Relaxed structures from a DFT study of Mo on Al's site in ScAl7N8 (Cm)

They can include metastable forms and reference structures, such as a clean host or a free molecule. Learned potentials proposed many of the starting structures, and made any amorphous part.

A periodic cell (Al27MoN32Sc4, charge -2, atomic moments summing to 2.3 μB), relaxed in r2SCAN:
64
Lattice="-5.0116 6.3218 5.4805 5.0116 6.3218 -5.4805 -5.0257 6.3218 -5.484" pbc="T T T"
Al 0.032 11.048 -8.256
N -0.64 9.459 -7.452
Al -2.512 9.493 -7.347
Al -2.539 12.589 -7.27
Al -2.552 15.842 -7.335
N -0.698 12.318 -7.111
N -2.901 6.337 -5.493
Al -4.985 9.545 -5.478
N -3.016 9.517 -5.479
N 2.005 9.535 -5.488
Sc -0.056 9.569 -5.506
Al -4.998 15.819 -5.456
N -3.055 15.805 -5.464
N 1.967 6.339 -5.45
N -3.027 12.662 -5.444
Sc -4.995 6.395 -5.291
Al -2.419 7.907 -4.57
N -5.696 8.14 -4.596
N -0.533 7.841 -4.542
Al 2.516 7.965 -4.547
N -5.603 11.028 -4.519
Al -2.474 11.114 -4.511
Al -2.489 14.219 -4.513
N -5.61 14.333 -4.494
N -5.645 17.26 -4.509
N -0.605 11.198 -4.419
Al 0.001 4.746 -2.79
Al 0.012 7.895 -2.757
N -2.847 7.973 -2.759
Al -4.995 11.1 -2.757
N -3.051 4.705 -2.743
N 1.893 4.737 -2.742
N 1.941 7.879 -2.707
N -3.078 11.081 -2.7
Al 0.018 11.131 -2.68
Al -4.987 14.246 -2.739
N -3.085 14.244 -2.697
Mo -4.923 7.666 -2.554
N -0.624 6.313 -1.985
N -5.751 9.655 -1.991
Al -2.531 6.335 -1.867
Al -2.442 3.171 -1.813
N -0.532 3.194 -1.828
Al -2.408 9.515 -1.809
N -0.489 9.498 -1.815
Al -7.461 12.659 -1.833
N -5.547 12.681 -1.844
Al -2.482 12.665 -1.801
N -0.608 12.667 -1.835
Sc -5.016 9.355 -0.135
N -2.994 6.325 0.03
Sc -0.058 6.356 -0.035
N -2.928 9.496 -0.002
Al -4.988 12.635 0.002
Al -4.98 6.378 0.055
Al -2.465 7.935 0.941
Al -7.445 11.075 0.92
N -5.576 11.124 0.927
Al -2.485 11.055 0.938
Al -2.463 4.741 0.955
N -5.646 7.809 1.077
N -3.106 4.796 2.75
Al -5.001 7.892 2.8
N -3.086 7.901 2.754

A periodic cell (Al27MoN32Sc4, charge -2, atomic moments summing to 3.8 μB), relaxed in r2SCAN:
64
Lattice="-5.0116 6.3218 5.4805 5.0116 6.3218 -5.4805 -5.0257 6.3218 -5.484" pbc="T T T"
Al 0.036 10.991 -8.23
N -0.642 9.418 -7.453
Al -2.51 9.504 -7.35
Al -2.45 12.655 -7.304
Al -2.553 15.824 -7.332
N -0.639 12.207 -7.04
N -2.925 6.344 -5.491
Al 0.031 6.327 -5.48
N 1.974 6.334 -5.457
Al -4.973 9.542 -5.49
N -3.017 9.527 -5.487
N 2.023 9.533 -5.494
Sc -0.042 9.563 -5.514
N -2.997 12.671 -5.46
N -3.046 15.81 -5.454
Sc -5.015 6.361 -5.357
Al -4.99 15.812 -5.45
N -0.549 7.844 -4.562
Al -2.433 7.923 -4.565
N -5.681 8.106 -4.645
Al 2.512 7.955 -4.53
N -5.598 11.016 -4.515
Al -2.467 11.116 -4.521
Al -2.476 14.217 -4.525
N -5.608 14.32 -4.503
N -5.633 17.257 -4.49
N -0.603 11.166 -4.39
Al 0.02 4.771 -2.776
Al -0.056 7.914 -2.759
N -2.824 7.984 -2.759
Al -4.985 11.097 -2.753
N -3.058 4.719 -2.745
N 1.912 4.763 -2.74
N 1.843 7.925 -2.729
N -3.079 11.091 -2.709
Al 0.028 11.115 -2.669
Al -4.981 14.226 -2.748
N -3.076 14.248 -2.708
Mo -5.102 7.678 -2.582
N -0.636 6.314 -1.971
Al -2.533 6.353 -1.869
N -5.732 9.67 -1.931
N -0.61 12.671 -1.86
Al -2.435 3.179 -1.82
N -0.525 3.2 -1.844
Al -2.418 9.521 -1.819
N -0.505 9.521 -1.789
Al -7.456 12.661 -1.831
N -5.544 12.673 -1.843
Al -2.486 12.668 -1.812
Sc -5.033 9.415 -0.067
N -3.006 6.333 0.028
Sc -0.026 6.347 -0.042
N -2.948 9.498 -0.002
Al -4.971 6.319 0.096
Al -2.464 7.935 0.938
Al -7.458 11.089 0.926
Al -2.477 11.058 0.945
N -5.585 11.151 0.946
Al -2.458 4.744 0.951
N -5.624 7.796 1.055
N -3.092 4.795 2.752
Al -4.99 7.897 2.789
N -3.083 7.903 2.752

A periodic cell (Al27MoN32Sc4, atomic moments summing to 2.5 μB), relaxed in r2SCAN:
64
Lattice="-5.0116 6.3218 5.4805 5.0116 6.3218 -5.4805 -5.0257 6.3218 -5.484" pbc="T T T"
Al 0.032 10.979 -8.227
N -0.645 9.453 -7.424
Al -2.522 9.475 -7.336
Al -2.492 12.592 -7.286
Al -2.603 15.848 -7.312
N -0.589 12.452 -7.216
Sc -5.02 6.33 -5.488
Al 0.029 6.311 -5.465
N 1.98 6.322 -5.464
Al -4.976 9.514 -5.491
N -3.027 9.489 -5.475
Sc -0.02 9.505 -5.489
N 2.05 9.497 -5.484
N -2.983 12.643 -5.469
N -3.061 15.805 -5.457
Al -5.003 15.809 -5.448
Al -2.439 7.89 -4.573
Al 2.536 7.926 -4.56
N -5.622 8.03 -4.587
N -0.559 7.813 -4.507
N -5.601 10.986 -4.511
Al -2.47 11.083 -4.534
N -0.597 11.161 -4.474
Al -2.483 14.21 -4.532
N -5.608 14.322 -4.492
N -5.607 17.3 -4.493
Al 0.023 4.747 -2.765
Al -4.982 11.12 -2.761
N -3.074 4.725 -2.732
N 1.923 4.737 -2.735
N -2.968 7.909 -2.743
Al 0.045 7.879 -2.745
N 1.984 7.881 -2.715
N -3.081 11.048 -2.718
Al 0.016 11.098 -2.732
Al -4.986 14.241 -2.739
N -3.084 14.239 -2.718
Mo -5.032 7.917 -2.561
N -0.605 6.314 -1.959
N -5.754 9.66 -1.934
N -0.634 12.647 -1.928
Al -2.437 3.16 -1.824
N -0.527 3.174 -1.838
Al -2.483 6.302 -1.833
Al -2.408 9.494 -1.813
N -0.492 9.482 -1.825
Al -2.509 12.649 -1.834
Al -7.461 12.654 -1.836
N -5.546 12.671 -1.831
N -3.009 6.319 0.018
Sc -0.022 6.336 -0.012
Sc -5.002 9.429 -0.036
N -2.919 9.49 -0.001
N -7.954 12.645 -0.011
Al -4.968 6.335 0.052
Al -2.461 4.728 0.947
Al -2.461 7.92 0.943
Al -7.467 11.073 0.931
Al -2.464 11.053 0.943
N -5.625 7.8 1.017
N -5.592 11.14 0.961
N -3.1 4.783 2.746
Al -4.993 7.888 2.755
N -3.085 7.89 2.75

A periodic cell (Al27MoN32Sc4, charge +2, atomic moments summing to 0.9 μB), relaxed in r2SCAN:
64
Lattice="-5.0116 6.3218 5.4805 5.0116 6.3218 -5.4805 -5.0257 6.3218 -5.484" pbc="T T T"
Al 0.042 10.972 -8.245
N -0.639 9.472 -7.419
Al -2.517 9.474 -7.335
Al -2.513 12.611 -7.29
N -0.532 12.585 -7.269
Al -2.611 15.826 -7.311
Al 0.032 6.322 -5.459
N 1.988 6.321 -5.469
Al -4.957 9.549 -5.51
N -3.03 9.481 -5.468
Sc -0.014 9.491 -5.488
N 2.062 9.484 -5.484
N -2.956 12.644 -5.477
N -3.034 15.808 -5.463
Al -4.988 15.803 -5.449
Al -2.441 7.881 -4.59
Al 2.465 7.914 -4.56
N -0.574 7.809 -4.491
N -5.636 8.05 -4.52
N -5.6 10.972 -4.493
Al -2.465 11.078 -4.537
N -0.591 11.151 -4.484
Al -2.471 14.212 -4.533
N -5.608 14.327 -4.49
N -5.604 17.306 -4.506
Al -4.961 11.119 -2.76
N -3.079 4.723 -2.726
N 1.938 4.75 -2.726
Al 0.028 4.758 -2.738
Mo -5.049 7.897 -2.72
N -3.074 7.909 -2.725
Al 0.033 7.88 -2.733
N 1.973 7.88 -2.719
N -3.074 11.045 -2.722
Al 0.027 11.084 -2.734
Al -4.985 14.241 -2.734
N -3.079 14.236 -2.728
N -5.687 9.528 -1.974
N -0.62 6.323 -1.937
N -0.627 12.648 -1.948
Al -2.438 3.149 -1.828
N -0.522 3.165 -1.831
Al -2.481 6.266 -1.81
Al -2.408 9.523 -1.793
N -0.506 9.478 -1.821
Al -7.463 12.649 -1.835
N -5.544 12.649 -1.818
Al -2.509 12.651 -1.849
N -3.025 6.32 0.021
Sc -0.009 6.339 0.008
Sc -5.028 9.509 0.023
N -2.962 9.486 0
N -7.983 12.644 -0.005
Sc -0.01 12.634 -0.037
Al -4.956 6.314 0.106
Al -2.46 4.72 0.949
Al -7.485 11.082 0.942
Al -2.467 11.051 0.944
N -5.593 7.827 0.981
Al -2.462 7.922 0.952
N -5.602 11.166 0.988
Al -4.975 7.892 2.746
N -3.078 4.76 2.754
N -3.075 7.887 2.755

A periodic cell (Al55MoN64Sc8, charge +3), relaxed in r2SCAN:
128
Lattice="-10.0372 -6.3218 -0.0035 10.0372 -6.3218 0.0035 0.0141 -6.3218 10.9645" pbc="T T T"
N -2.965 -9.485 0
Al 0.033 -9.472 0.018
N 2.002 -9.474 0.019
Mo -5.047 -6.323 0.009
N -3.151 -6.321 0.019
N 2.093 -6.322 0
Al 5.071 -6.322 0.024
N 7.026 -6.322 0.017
N -2.965 -3.159 0
Al 0.033 -3.171 0.018
N 2.002 -3.17 0.019
Al -2.451 -11.061 0.952
Al 2.432 -11.051 0.96
N -0.559 -10.962 0.985
Al -2.432 -7.998 0.995
N -0.585 -7.98 0.982
Al -7.605 -7.915 0.956
Al 2.565 -7.874 0.958
Al 7.586 -7.905 0.955
N -5.614 -7.771 1.003
N 4.45 -7.804 0.993
N -5.614 -4.873 1.003
Al 2.565 -4.769 0.958
N 4.45 -4.84 0.993
N -0.585 -4.663 0.982
Al -2.431 -4.646 0.995
N -0.559 -1.681 0.985
Al -4.97 -11.094 2.752
N -3.066 -11.078 2.754
Al 5.075 -11.067 2.849
Al 0.021 -11.042 2.762
N 1.943 -11.047 2.762
Al -10.016 -7.922 2.758
N -8.094 -7.918 2.759
Al -4.962 -7.898 2.846
N -3.084 -7.89 2.755
Al 0.041 -7.915 2.756
N 1.944 -7.914 2.753
Al 5.067 -7.872 2.756
N 6.971 -7.888 2.758
N -3.084 -4.754 2.755
Al 0.041 -4.729 2.756
N 1.944 -4.73 2.754
N -0.624 -9.475 3.541
N -5.649 -6.322 3.529
N 4.396 -6.322 3.544
N -0.624 -3.168 3.541
Al 2.511 -6.322 3.645
Al -2.429 -12.644 3.662
N -0.512 -12.643 3.666
Al 2.493 -12.644 3.655
Al -7.464 -9.495 3.662
N -5.541 -9.49 3.654
Al -2.499 -9.498 3.655
Al 2.574 -9.471 3.665
N 4.496 -9.476 3.657
Al 7.539 -9.468 3.658
Al -2.422 -6.322 3.672
N -0.519 -6.322 3.66
N -2.951 -12.643 5.481
Al 0.044 -12.643 5.518
N 2 -12.643 5.502
Sc 5.003 -12.644 5.502
N -7.966 -9.48 5.478
Al -4.98 -9.482 5.511
N -3.032 -9.483 5.496
Sc 0 -9.483 5.482
N 2.072 -9.485 5.481
Al 5.058 -9.483 5.514
N 7.005 -9.482 5.5
Sc 10.037 -9.482 5.485
N -2.964 -6.322 5.477
Al 0.04 -6.322 5.511
N 1.993 -6.322 5.498
Sc 5.017 -6.322 5.475
Al -2.453 -14.212 6.408
Al 2.555 -14.24 6.431
Al -2.453 -11.075 6.408
Al 7.577 -11.079 6.427
Al -7.492 -11.047 6.412
Al 2.555 -11.047 6.431
Al -2.461 -7.886 6.423
Al 2.545 -7.918 6.415
N -0.577 -14.129 6.478
N -0.577 -11.158 6.478
N -5.606 -10.971 6.464
N 4.442 -10.964 6.479
N -5.595 -8.002 6.475
N 4.431 -7.995 6.467
N -0.579 -7.809 6.467
N -0.579 -4.834 6.467
N -3.081 -14.24 8.237
Al 0.045 -14.206 8.229
N 1.949 -14.204 8.245
N -8.089 -11.067 8.234
Al 0.045 -11.08 8.229
N 1.949 -11.083 8.244
Al 5.069 -11.061 8.228
Al -4.962 -10.963 8.176
N -3.081 -11.047 8.237
N 6.973 -11.047 8.244
Al 5.076 -8.002 8.179
Al -4.968 -7.904 8.225
N -3.064 -7.919 8.24
Al 0.028 -7.892 8.22
N 1.948 -7.899 8.238
Al 0.028 -4.751 8.22
Al -2.475 -12.643 9.025
N -0.629 -12.643 9.046
N -5.632 -9.472 9.043
N 4.405 -9.493 9.046
N -0.6 -6.322 9.026
Al -2.418 -15.813 9.134
N -0.508 -15.799 9.148
Al 2.511 -15.791 9.117
Al -7.551 -12.644 9.099
N -5.557 -12.643 9.139
Al 2.605 -12.643 9.137
Al 7.547 -12.644 9.12
Al -2.418 -9.473 9.135
N -0.508 -9.488 9.148
Al 2.511 -9.496 9.117
N 4.52 -12.643 9.151
Sc 5.028 -15.755 10.961
N -7.907 -12.644 10.959
Sc 0.058 -12.644 10.959
Sc 10.031 -12.643 10.959
Sc 5.028 -9.533 10.96

A periodic cell (Al55MoN64Sc8, charge +1, atomic moments summing to 1.8 μB), relaxed in r2SCAN:
128
Lattice="-10.0372 -6.3218 -0.0035 10.0372 -6.3218 0.0035 0.0141 -6.3218 10.9645" pbc="T T T"
N -2.927 -9.49 0.002
Al 0.026 -9.476 0.021
N 1.98 -9.471 0.014
Mo -5.234 -6.323 0.008
N -3.054 -6.321 0.014
N 2.073 -6.322 0
Al 5.065 -6.322 0.031
N 7.013 -6.322 0.021
N -2.928 -3.154 0.002
Al 0.026 -3.167 0.021
N 1.98 -3.173 0.015
Al -2.436 -11.062 0.943
Al -2.461 -7.916 0.949
Al 2.558 -7.878 0.949
Al 7.601 -7.903 0.947
Al 2.558 -4.766 0.95
Al -2.461 -4.728 0.949
N -0.542 -10.996 0.974
Al 2.515 -11.014 0.98
Al -7.523 -7.952 0.976
N -0.581 -7.995 0.988
N 4.443 -7.802 0.993
N 4.443 -4.841 0.992
N -0.581 -4.648 0.988
N -0.541 -1.647 0.974
N -5.629 -7.908 1.065
N -5.629 -4.735 1.065
Al -4.969 -11.085 2.748
Al 0.039 -7.919 2.749
Al 0.039 -4.724 2.749
N -3.058 -11.079 2.752
Al 5.088 -11.061 2.817
Al 0.034 -11.05 2.756
N 1.942 -11.048 2.771
Al -10.003 -7.916 2.753
N -8.095 -7.918 2.767
Al -4.949 -7.904 2.814
N -3.064 -7.89 2.762
N 1.949 -7.917 2.757
Al 5.069 -7.881 2.752
N 6.98 -7.887 2.755
N -3.064 -4.754 2.762
N 1.949 -4.727 2.757
N -0.613 -9.486 3.54
N -5.63 -6.322 3.539
N 4.409 -6.322 3.545
N -0.613 -3.158 3.539
Al 2.518 -12.644 3.65
Al -2.49 -9.488 3.642
Al 7.548 -9.478 3.646
Al 2.523 -6.322 3.642
Al -2.425 -12.644 3.663
N -0.51 -12.643 3.667
Al -7.448 -9.491 3.665
N -5.527 -9.493 3.673
Al 2.59 -9.475 3.668
N 4.511 -9.473 3.677
Al -2.418 -6.322 3.662
N -0.507 -6.322 3.666
N -2.94 -12.643 5.483
Al 0.056 -12.644 5.513
N 2.011 -12.643 5.5
Sc 5.023 -12.644 5.493
N -7.962 -9.477 5.479
Al -4.962 -9.478 5.509
N -3.011 -9.482 5.497
Sc 0.005 -9.48 5.48
N 2.075 -9.489 5.482
Al 5.076 -9.487 5.513
N 7.026 -9.483 5.5
N -2.945 -6.322 5.479
Al 0.05 -6.322 5.512
N 2.003 -6.322 5.499
Sc 5.025 -6.322 5.481
Sc 0.005 -3.163 5.48
Al -2.44 -14.208 6.421
Al 2.566 -14.238 6.432
Al -2.44 -11.079 6.421
Al 7.586 -11.081 6.429
Al -7.474 -11.041 6.411
N -5.593 -10.957 6.448
Al 2.566 -11.049 6.432
Al -2.451 -7.885 6.426
Al 2.564 -7.924 6.415
N -0.561 -14.13 6.47
N -0.561 -11.157 6.47
N 4.454 -10.968 6.48
N -5.583 -7.997 6.476
N 4.445 -8.008 6.451
N -0.571 -7.805 6.474
N -0.57 -4.838 6.473
N -3.059 -14.242 8.232
Al 0.048 -14.202 8.23
N 1.958 -14.208 8.243
Al -9.999 -11.075 8.224
N -8.091 -11.068 8.227
Al 0.048 -11.085 8.23
N 1.958 -11.08 8.243
Al 5.073 -11.051 8.235
N 6.982 -11.05 8.246
Al -4.95 -11.004 8.175
N -3.059 -11.045 8.232
Al 5.087 -7.962 8.179
Al -4.964 -7.915 8.231
N -3.055 -7.915 8.242
Al 0.038 -7.891 8.228
N 1.946 -7.899 8.23
N -5.552 -12.644 8.984
N -0.616 -12.644 9.031
N -5.627 -9.487 9.033
N 4.411 -9.478 9.037
Al -2.413 -15.804 9.135
N -0.503 -15.802 9.142
Al 2.52 -15.8 9.122
Al -7.465 -12.644 9.054
Al -2.499 -12.644 9.117
Al 2.599 -12.644 9.141
Al 7.553 -12.644 9.137
Al -2.413 -9.483 9.136
N -0.504 -9.486 9.142
Al 2.521 -9.489 9.122
N -0.589 -6.322 9.053
N 4.517 -12.644 9.151
Sc -9.927 -12.643 10.949
Sc 5.066 -15.754 10.958
N -7.766 -12.644 10.956
Sc 0.016 -12.643 10.963
Sc 5.066 -9.533 10.958

A periodic cell (Al55MoN64Sc8, charge -1, atomic moments summing to 3.2 μB), relaxed in r2SCAN:
128
Lattice="-10.0372 -6.3218 -0.0035 10.0372 -6.3218 0.0035 0.0141 -6.3218 10.9645" pbc="T T T"
N -2.917 -9.49 0.01
Al 0.029 -9.487 0.031
N 1.971 -9.483 0.014
N -2.897 -6.322 0.024
Sc -0.038 -6.322 0.004
N 2.052 -6.322 0.007
Al 5.05 -6.322 0.039
N 7.003 -6.322 0.022
N -2.917 -3.154 0.01
Al 0.029 -3.157 0.031
N 1.971 -3.162 0.014
Al -2.454 -11.061 0.941
Al 2.568 -7.891 0.942
Al 7.584 -7.905 0.945
Al 2.568 -4.753 0.943
N -0.557 -11 0.983
Al 2.556 -11.034 0.991
N -0.562 -8.01 1.007
Al -7.481 -7.932 0.987
Al -2.452 -7.919 0.955
N 4.447 -7.821 0.982
N 4.447 -4.823 0.982
Al -2.452 -4.725 0.955
N -0.562 -4.633 1.007
N -0.557 -1.643 0.983
N -5.658 -7.938 1.162
N -5.657 -4.706 1.163
Al -4.983 -11.072 2.741
Al 5.055 -7.894 2.745
N -3.066 -11.075 2.756
Al 0.024 -11.053 2.761
N 1.919 -11.056 2.786
Al 5.076 -11.073 2.824
Al -10.013 -7.912 2.757
N -8.118 -7.91 2.782
Al -4.961 -7.892 2.821
N -3.056 -7.886 2.777
Al 0.056 -7.925 2.755
N 1.963 -7.922 2.765
N 6.971 -7.891 2.759
N -3.055 -4.759 2.777
Al 0.056 -4.718 2.755
N 1.963 -4.722 2.765
N -0.617 -9.485 3.548
N -0.617 -3.159 3.548
Al -2.497 -9.484 3.645
Al 7.54 -9.482 3.648
N -5.633 -6.322 3.6
Al 2.535 -6.322 3.644
N 4.417 -6.322 3.551
Al -2.448 -12.644 3.664
N -0.533 -12.643 3.675
Al 2.52 -12.644 3.661
Al -7.439 -9.476 3.667
N -5.523 -9.493 3.7
Al 2.599 -9.49 3.67
N 4.514 -9.473 3.703
Al -2.411 -6.322 3.667
N -0.493 -6.322 3.67
Sc -5.03 -12.644 5.504
N -2.952 -12.644 5.487
Al 0.043 -12.644 5.515
N 1.99 -12.644 5.513
Sc 5.04 -12.644 5.515
N -7.97 -9.473 5.482
Al -4.962 -9.471 5.514
N -3.007 -9.476 5.503
Sc 0.001 -9.482 5.484
N 2.067 -9.493 5.485
Al 5.075 -9.494 5.517
N 7.03 -9.49 5.506
Sc 10.039 -9.483 5.487
N -2.927 -6.322 5.489
Al 0.059 -6.322 5.518
N 2.014 -6.322 5.506
Al -2.455 -14.209 6.427
Al 2.564 -14.236 6.437
Al -2.455 -11.078 6.428
Al 2.564 -11.051 6.437
Al 7.587 -11.08 6.439
Al -7.461 -11.032 6.422
N -5.587 -10.932 6.441
N 4.45 -8.033 6.443
Al -2.45 -7.886 6.436
Al 2.576 -7.934 6.425
N -0.572 -14.132 6.469
N -0.572 -11.156 6.468
N 4.447 -10.976 6.482
N -5.589 -7.99 6.479
N -0.571 -7.804 6.475
N -0.571 -4.839 6.475
N -3.056 -14.247 8.229
Al 0.04 -14.203 8.23
N 1.944 -14.207 8.242
Al -10.007 -11.074 8.229
N -8.116 -11.059 8.22
Al 0.041 -11.084 8.23
N 1.944 -11.081 8.242
Al 5.056 -11.052 8.245
Al -4.971 -11.012 8.207
N -3.056 -11.041 8.23
Al 5.066 -7.954 8.209
Al -4.981 -7.913 8.241
N -3.064 -7.913 8.247
Al 0.03 -7.891 8.233
N 1.921 -7.907 8.223
N 6.973 -11.053 8.25
N -5.611 -12.644 8.796
Al -7.456 -12.644 9.039
N -0.607 -12.644 9.016
N -5.654 -9.463 9.007
N 4.383 -9.502 9.01
Al -2.424 -15.799 9.148
N -0.512 -15.802 9.146
Al 2.514 -15.803 9.124
Al -2.499 -12.644 9.125
Al 7.545 -12.644 9.145
Al -2.424 -9.488 9.148
N -0.511 -9.486 9.146
Al 2.514 -9.485 9.124
N -0.601 -6.322 9.053
Al 2.584 -12.644 9.15
N 4.503 -12.644 9.152
Sc -4.989 -15.743 10.948
N -7.79 -12.644 10.937
Mo -5.104 -12.643 10.853
Sc -4.989 -9.545 10.948
Sc -9.922 -12.643 10.954

A periodic cell (Al55MoN64Sc8, charge -3, atomic moments summing to 2.9 μB), relaxed in r2SCAN:
128
Lattice="-10.0372 -6.3218 -0.0035 10.0372 -6.3218 0.0035 0.0141 -6.3218 10.9645" pbc="T T T"
Al 0.009 -9.497 0.027
N 2.002 -6.322 0.005
Al 5.02 -6.322 0.038
N 6.991 -6.322 0.012
Al 0.009 -3.145 0.028
Al -2.483 -11.062 0.941
Al -2.443 -7.944 0.934
Al 2.541 -7.9 0.918
Al 7.554 -7.904 0.944
Al -2.444 -4.699 0.933
Al 2.541 -4.744 0.918
Al 2.467 -11.084 0.961
N -0.596 -10.99 1.006
N -0.54 -8.054 1.03
Al -7.569 -7.881 0.958
N 4.434 -7.843 0.962
N 4.434 -4.801 0.962
N -0.54 -4.588 1.03
N -0.596 -1.653 1.006
N -5.787 -7.885 1.125
N -5.789 -4.759 1.125
Al -4.996 -7.851 2.736
Al 5.027 -7.905 2.724
Al -4.996 -4.794 2.736
Al 5.027 -4.739 2.724
N -3.091 -11.076 2.755
Al -0.007 -11.051 2.767
N 1.873 -11.055 2.802
N -8.164 -7.91 2.798
N -3.07 -7.895 2.766
Al 0.057 -7.935 2.754
N 1.962 -7.926 2.767
N 6.946 -7.89 2.759
Al 10.031 -7.914 2.77
N -3.07 -4.749 2.765
Al 0.056 -4.709 2.754
N 1.962 -4.718 2.768
N 4.408 -6.322 3.544
Al 2.5 -12.644 3.647
Al -2.523 -9.479 3.641
N -0.642 -9.482 3.562
Al 7.514 -9.487 3.644
N -5.657 -6.322 3.604
Al -2.429 -6.322 3.638
Al 2.528 -6.322 3.637
N -0.642 -3.161 3.563
Al -2.473 -12.644 3.655
N -0.565 -12.643 3.674
Al -7.44 -9.465 3.651
N -5.53 -9.476 3.684
Al 2.598 -9.501 3.654
N 4.508 -9.49 3.687
N -0.501 -6.322 3.661
N -2.958 -12.644 5.477
Al 0.034 -12.644 5.502
N 1.98 -12.644 5.51
Sc 5.031 -12.643 5.503
N -7.956 -9.484 5.482
Al -4.983 -9.477 5.51
N -3.03 -9.476 5.493
Sc 0.016 -9.474 5.474
N 2.082 -9.482 5.485
Al 5.055 -9.488 5.513
N 7.007 -9.49 5.496
N -2.936 -6.322 5.471
Al 0.045 -6.322 5.508
N 2.005 -6.322 5.503
Sc 5.001 -6.322 5.503
Sc 0.015 -3.17 5.474
Al -2.46 -14.217 6.406
Al 2.564 -14.239 6.431
N -0.574 -14.142 6.44
Al -2.459 -11.07 6.406
N -0.573 -11.146 6.439
Al 7.568 -11.078 6.425
Al -7.457 -11.044 6.442
Al 2.564 -11.049 6.431
Al -2.469 -7.887 6.421
Al 2.581 -7.921 6.445
N 4.442 -10.974 6.48
N -5.582 -10.946 6.465
N -5.595 -7.991 6.476
N 4.456 -8.019 6.468
N -0.589 -7.805 6.459
N -0.589 -4.838 6.458
N -3.042 -14.251 8.196
Al 0.053 -14.215 8.205
N 1.951 -14.219 8.23
N -8.137 -11.064 8.222
Al 0.053 -11.073 8.204
N 1.951 -11.069 8.229
N -3.042 -11.036 8.197
N 6.948 -11.05 8.231
N -3.089 -7.916 8.228
Al 0.017 -7.887 8.22
N 1.901 -7.902 8.225
Al 0.017 -4.756 8.22
Al -4.973 -14.226 8.268
Al -4.973 -11.061 8.268
Al 5.032 -11.037 8.253
Al -5.005 -7.928 8.25
N -5.678 -12.643 8.911
N -0.558 -12.644 8.934
N -5.664 -9.48 9.017
N 4.373 -9.485 9.02
N -0.654 -6.322 8.999
Al -2.433 -15.8 9.136
N -0.522 -15.804 9.126
Al 2.506 -15.816 9.131
Al -7.493 -12.644 9.123
Al -2.456 -12.644 9.077
N 4.481 -12.644 9.146
Al 7.504 -12.644 9.12
Al -2.433 -9.487 9.136
N -0.521 -9.483 9.126
Al 2.506 -9.473 9.131
Al 2.548 -12.644 9.161
N -8.047 -12.644 10.943
Mo -4.608 -12.644 10.924
N -2.87 -15.848 10.956
N 1.944 -15.813 10.964
Sc -4.976 -15.631 10.952
N -2.465 -12.644 10.957
Sc -0.18 -12.643 10.962
Sc 9.99 -12.643 10.95
Sc -4.975 -9.657 10.953
N 1.945 -9.475 10.964
N -2.87 -9.438 10.956
